Relaxed surfaces of HfY2N3 (C2/m)

Miller indices refer to the conventional cell with roughly a = 5.8 Å, b = 10.1 Å, c = 5.8 Å, beta = 109.4°. A slab's termination, or an adsorbate's site, needn't be the most stable one. Unless it was free, the lattice is the bulk crystal's, which may come from another functional.

A (131) slab (10 Hf, 30 N and 20 Y atoms), relaxed in r2SCAN:
60
Lattice="7.5215 0 0 3.0424 9.0044 0 0 0 24.9962" pbc="T T F"
Y 6.404 7.868 7.738
Y 6.419 0.388 7.783
N 3.994 1.18 7.754
N 7.271 2.683 7.759
Y 4.886 3.374 7.783
N 2.507 4.056 7.807
Y 3.368 6.348 7.76
N 8.638 6.987 7.757
N 5.754 5.569 7.876
N 4.169 8.729 7.87
Hf 1.874 1.894 7.956
Hf 7.903 4.851 7.957
N 1.87 1.798 10.019
N 7.829 4.901 10.019
N 3.518 6.43 10.049
N 6.472 0.337 10.136
Y 4.161 1.108 10.148
Hf 5.637 5.638 10.142
N 6.303 7.818 10.07
Hf 4.157 8.595 10.137
Y 7.124 2.612 10.177
N 4.914 3.46 10.162
Y 2.668 4.145 10.197
Y 8.67 7.14 10.165
N 5.656 5.54 12.39
N 4.088 8.67 12.376
Hf 6.401 0.371 12.499
N 4.261 1.188 12.485
Y 1.895 1.879 12.498
N 7.05 2.57 12.511
Hf 4.91 3.387 12.498
Y 7.933 4.882 12.504
Y 3.416 6.381 12.498
Y 6.42 7.88 12.492
N 2.744 4.092 12.62
N 8.697 7.222 12.606
N 6.397 0.298 14.834
Y 4.187 1.146 14.82
Y 7.15 2.65 14.848
Y 5.683 5.622 14.832
Y 4.164 8.617 14.8
N 4.839 3.421 14.86
Hf 2.675 4.168 14.859
N 8.051 4.944 14.926
N 3.314 6.332 14.947
Hf 8.716 7.124 14.854
N 1.92 1.96 14.978
N 6.524 7.861 14.977
Hf 1.915 1.864 17.04
Hf 6.45 7.911 17.039
N 2.663 4.033 17.127
N 8.599 7.193 17.12
Y 6.425 0.384 17.213
N 4.04 1.074 17.237
N 7.317 2.578 17.242
Y 4.892 3.37 17.214
N 5.715 5.775 17.239
Y 3.464 6.415 17.236
N 4.325 8.706 17.189
Y 7.949 4.894 17.258

A (131) slab with HfNY2 beyond the crystal's formula (10 Hf, 28 N and 20 Y atoms), relaxed in r2SCAN:
58
Lattice="7.5215 0 0 3.0424 9.0044 0 0 0 24.9962" pbc="T T F"
Y 6.364 0.286 7.767
N 3.955 1.177 7.757
Y 4.791 3.405 7.75
N 2.482 4.035 7.783
Y 3.398 6.357 7.782
N 8.631 6.989 7.767
Y 6.37 7.861 7.767
Hf 1.961 1.827 7.944
Hf 7.938 4.986 7.943
N 5.771 5.558 7.87
N 4.158 8.739 7.869
N 1.872 1.784 10.025
N 7.825 4.916 10.017
Hf 5.636 5.625 10.141
N 3.513 6.427 10.066
N 6.303 7.82 10.083
Hf 4.147 8.607 10.14
N 6.481 0.334 10.159
Y 4.181 1.12 10.151
Y 7.12 2.613 10.183
N 4.911 3.469 10.163
Y 2.652 4.135 10.184
Y 8.674 7.15 10.187
N 5.658 5.546 12.376
N 4.095 8.669 12.383
Hf 6.411 0.372 12.499
N 4.263 1.185 12.509
Y 1.895 1.879 12.498
N 7.048 2.573 12.487
Hf 4.9 3.386 12.497
Y 7.935 4.88 12.507
Y 3.416 6.381 12.498
Y 6.419 7.882 12.49
N 2.737 4.093 12.613
N 8.695 7.216 12.62
N 6.4 0.289 14.833
Y 4.191 1.145 14.814
Y 7.13 2.638 14.845
N 4.83 3.423 14.837
Y 5.68 5.612 14.809
Y 4.18 8.627 14.812
Hf 2.685 4.155 14.856
N 8.05 4.942 14.913
N 3.319 6.335 14.931
Hf 8.717 7.137 14.855
N 1.918 1.974 14.972
N 6.528 7.846 14.979
Hf 1.828 1.931 17.052
N 2.674 4.023 17.127
N 8.582 7.204 17.126
Hf 6.415 7.776 17.054
Y 6.52 0.353 17.246
N 7.356 2.581 17.239
Y 4.947 3.472 17.23
Y 7.983 4.901 17.229
N 5.722 5.773 17.229
Y 3.434 6.405 17.214
N 4.35 8.728 17.213

A (131) slab with Y4 beyond the crystal's formula (18 Hf, 54 N and 40 Y atoms), relaxed in r2SCAN:
112
Lattice="9.5044 0 0 4.6892 14.2515 0 0 0 24.9962" pbc="T T F"
Y 9.464 1.08 7.731
Y 2.317 3.711 7.732
Y 9.536 10.53 7.69
Y 4.63 10.735 7.719
N 7.001 1.228 7.752
Y 7.189 3.654 7.752
N 9.514 3.756 7.76
N 2.262 6.044 7.821
Y 4.696 5.97 7.788
Y 7.081 8.198 7.766
N 9.584 8.216 7.771
N 4.581 8.302 7.782
Y 11.8 13.043 7.759
Hf 4.913 1.411 7.896
N 4.764 3.479 7.879
N 7.213 5.965 7.895
N 11.816 10.541 7.861
N 4.473 13.091 7.938
Hf 9.508 5.984 7.99
Hf 11.857 8.286 7.986
N 4.758 1.297 9.961
N 9.412 5.932 10.048
N 11.847 8.402 10.046
Y 2.354 1.14 10.111
N 9.505 1.078 10.093
Y 9.513 3.507 10.134
N 7.048 3.66 10.088
N 4.82 5.854 10.072
Y 7.071 10.721 10.142
N 9.523 10.71 10.129
N 4.623 10.793 10.056
N 11.856 12.957 10.081
Hf 4.733 13.053 10.069
Y 9.364 13.054 10.116
Y 7.152 1.174 10.182
N 2.466 3.582 10.172
Hf 4.734 3.595 10.156
Y 2.384 5.93 10.218
Hf 7.077 5.937 10.168
N 7.081 8.21 10.176
Y 4.74 8.349 10.168
Y 9.433 8.349 10.182
Hf 11.801 10.735 10.157
N 6.943 13.04 10.196
N 4.654 3.534 12.393
N 7.116 6.018 12.386
N 11.747 10.682 12.399
Y 4.764 1.161 12.492
Hf 9.506 1.157 12.521
N 2.296 1.282 12.49
Hf 2.373 3.536 12.486
Y 7.123 3.547 12.486
N 9.599 3.462 12.475
Y 4.731 5.932 12.498
Y 9.483 5.932 12.498
Hf 7.089 8.329 12.51
Y 11.844 8.317 12.51
N 9.368 8.402 12.521
N 7.167 10.582 12.506
Y 4.699 10.703 12.505
Hf 9.461 10.707 12.476
N 9.455 12.953 12.544
Y 7.076 13.058 12.498
Y 11.828 13.058 12.498
N 4.697 13.163 12.452
N 7.22 1.182 12.597
N 2.346 5.846 12.61
N 4.809 8.33 12.603
Hf 7.166 1.129 14.84
Y 4.723 3.515 14.828
Y 9.534 3.515 14.814
N 2.382 3.654 14.82
Hf 2.385 5.928 14.828
Y 7.078 5.934 14.778
Hf 4.728 8.269 14.84
N 6.997 8.283 14.825
Y 11.815 10.69 14.814
N 7.209 13.076 14.801
Y 2.391 1.143 14.854
N 4.84 1.071 14.94
N 9.444 1.155 14.867
N 7.12 3.462 14.95
N 9.555 5.932 14.948
N 4.643 6.01 14.924
N 11.919 8.204 14.908
Y 9.454 8.357 14.862
Y 7.109 10.724 14.885
N 9.462 10.786 14.904
Y 4.788 13.062 14.88
Hf 9.418 13.063 14.928
N 11.8 13.158 14.916
N 4.704 10.567 15.035
Hf 7.11 3.579 17.01
Hf 9.459 5.88 17.006
N 7.151 1.323 17.135
N 2.249 5.899 17.101
N 4.698 8.385 17.118
Hf 4.549 10.453 17.1
N 9.679 13.025 17.058
N 4.881 3.562 17.214
N 9.383 3.648 17.225
Y 2.381 3.666 17.23
N 7.201 5.82 17.176
Y 4.767 5.894 17.208
N 9.452 8.108 17.236
Y 11.778 8.21 17.245
N 11.966 10.636 17.244
Y 11.856 13.072 17.237
Y 4.832 1.129 17.277
Y 9.431 1.334 17.306
Y 7.146 8.153 17.264
Y 9.503 10.784 17.265

A (131) slab with HfNY6 beyond the crystal's formula (18 Hf, 52 N and 40 Y atoms), relaxed in r2SCAN:
110
Lattice="10.0569 0 0 -3.3571 13.4686 0 0 0 24.9962" pbc="T T F"
Y 7.556 0.718 7.703
N 2.562 2.694 7.74
Y 0.763 4.253 7.708
Y 7.586 7.712 7.69
Y 0.897 0.724 7.775
Y 4.144 0.755 7.768
Y 0.86 7.698 7.751
Y 4.128 7.661 7.774
N -0.849 9.414 7.819
N 2.421 9.355 7.769
N 6.003 9.351 7.759
Y 4.201 10.945 7.758
N -0.832 12.492 7.78
Hf 3.941 4.239 7.9
N 2.536 5.807 7.862
N 2.448 12.577 7.878
N 5.941 12.567 7.891
Hf -2.488 10.946 7.996
Hf 0.817 10.961 7.986
N 7.545 0.732 10.026
N 0.779 4.347 10.048
N 4.103 4.259 9.959
N 0.896 11.007 10.04
Y 2.461 2.497 10.133
Y 5.915 2.554 10.12
Hf 2.457 5.945 10.138
Y 5.914 5.874 10.103
N 0.86 7.485 10.075
N 4.115 7.519 10.145
N 7.613 7.508 10.133
Y 5.857 9.214 10.149
N -2.573 10.98 10.057
N 4.19 11.083 10.071
Hf 2.53 12.665 10.138
Hf 5.852 12.656 10.146
N 0.762 0.765 10.173
N 4.263 0.792 10.162
Y 9.193 2.556 10.163
N 7.655 4.31 10.223
Hf -0.898 5.86 10.248
Y -0.831 9.214 10.208
Y 2.531 9.267 10.173
Y -0.84 12.648 10.208
N -0.91 5.938 12.396
N 2.578 5.949 12.367
N 2.433 12.684 12.407
N 5.939 12.678 12.437
Hf 0.816 0.818 12.514
Hf 4.211 0.849 12.482
Y 7.542 0.834 12.498
N 2.517 2.385 12.461
Y 0.845 4.2 12.486
Y 4.185 4.209 12.467
Y 7.514 4.192 12.54
N 5.851 6.016 12.464
Y 0.835 7.568 12.498
Hf 4.202 7.555 12.466
Hf 7.525 7.581 12.53
N 5.875 9.121 12.532
Y -2.515 10.928 12.529
Y 0.825 10.936 12.51
Y 4.213 10.944 12.457
N -0.847 12.751 12.535
N 5.788 2.458 12.559
N 9.293 2.452 12.589
N -0.908 9.187 12.629
N 2.579 9.198 12.6
Hf 2.568 9.277 14.748
N 0.764 0.875 14.834
N 4.265 0.902 14.824
Y 2.509 2.488 14.788
Y -0.861 5.869 14.824
Y 2.5 5.922 14.788
Y 5.869 5.922 14.847
N 4.071 10.827 14.773
Y 2.533 12.58 14.833
Hf 5.874 2.48 14.851
Hf 9.196 2.472 14.858
N 7.537 4.053 14.926
N 4.243 4.156 14.939
N 4.113 7.628 14.863
N 7.611 7.617 14.851
N 0.81 7.651 14.921
Hf -0.787 9.191 14.858
Y 5.812 9.262 14.893
N 0.89 10.789 14.948
Y -0.791 12.639 14.863
Y 5.812 12.582 14.876
N 7.539 0.936 14.97
N 0.773 4.129 14.957
N -2.433 10.878 15.037
Hf 0.853 4.175 17.01
Hf 4.157 4.19 17
N 5.786 2.569 17.105
N 9.279 2.559 17.118
N -0.866 9.329 17.134
Hf -2.272 10.897 17.096
Y 0.882 0.913 17.228
Y 4.129 0.944 17.221
N 2.502 2.644 17.216
Y 7.525 4.191 17.238
N 2.519 5.722 17.178
N -0.751 5.781 17.227
N 5.723 5.785 17.237
Y 0.81 7.438 17.245
Y 7.598 7.475 17.222
Y 7.527 0.949 17.293
Y 4.141 7.424 17.306
Y 0.907 10.884 17.289
N -0.893 12.442 17.256
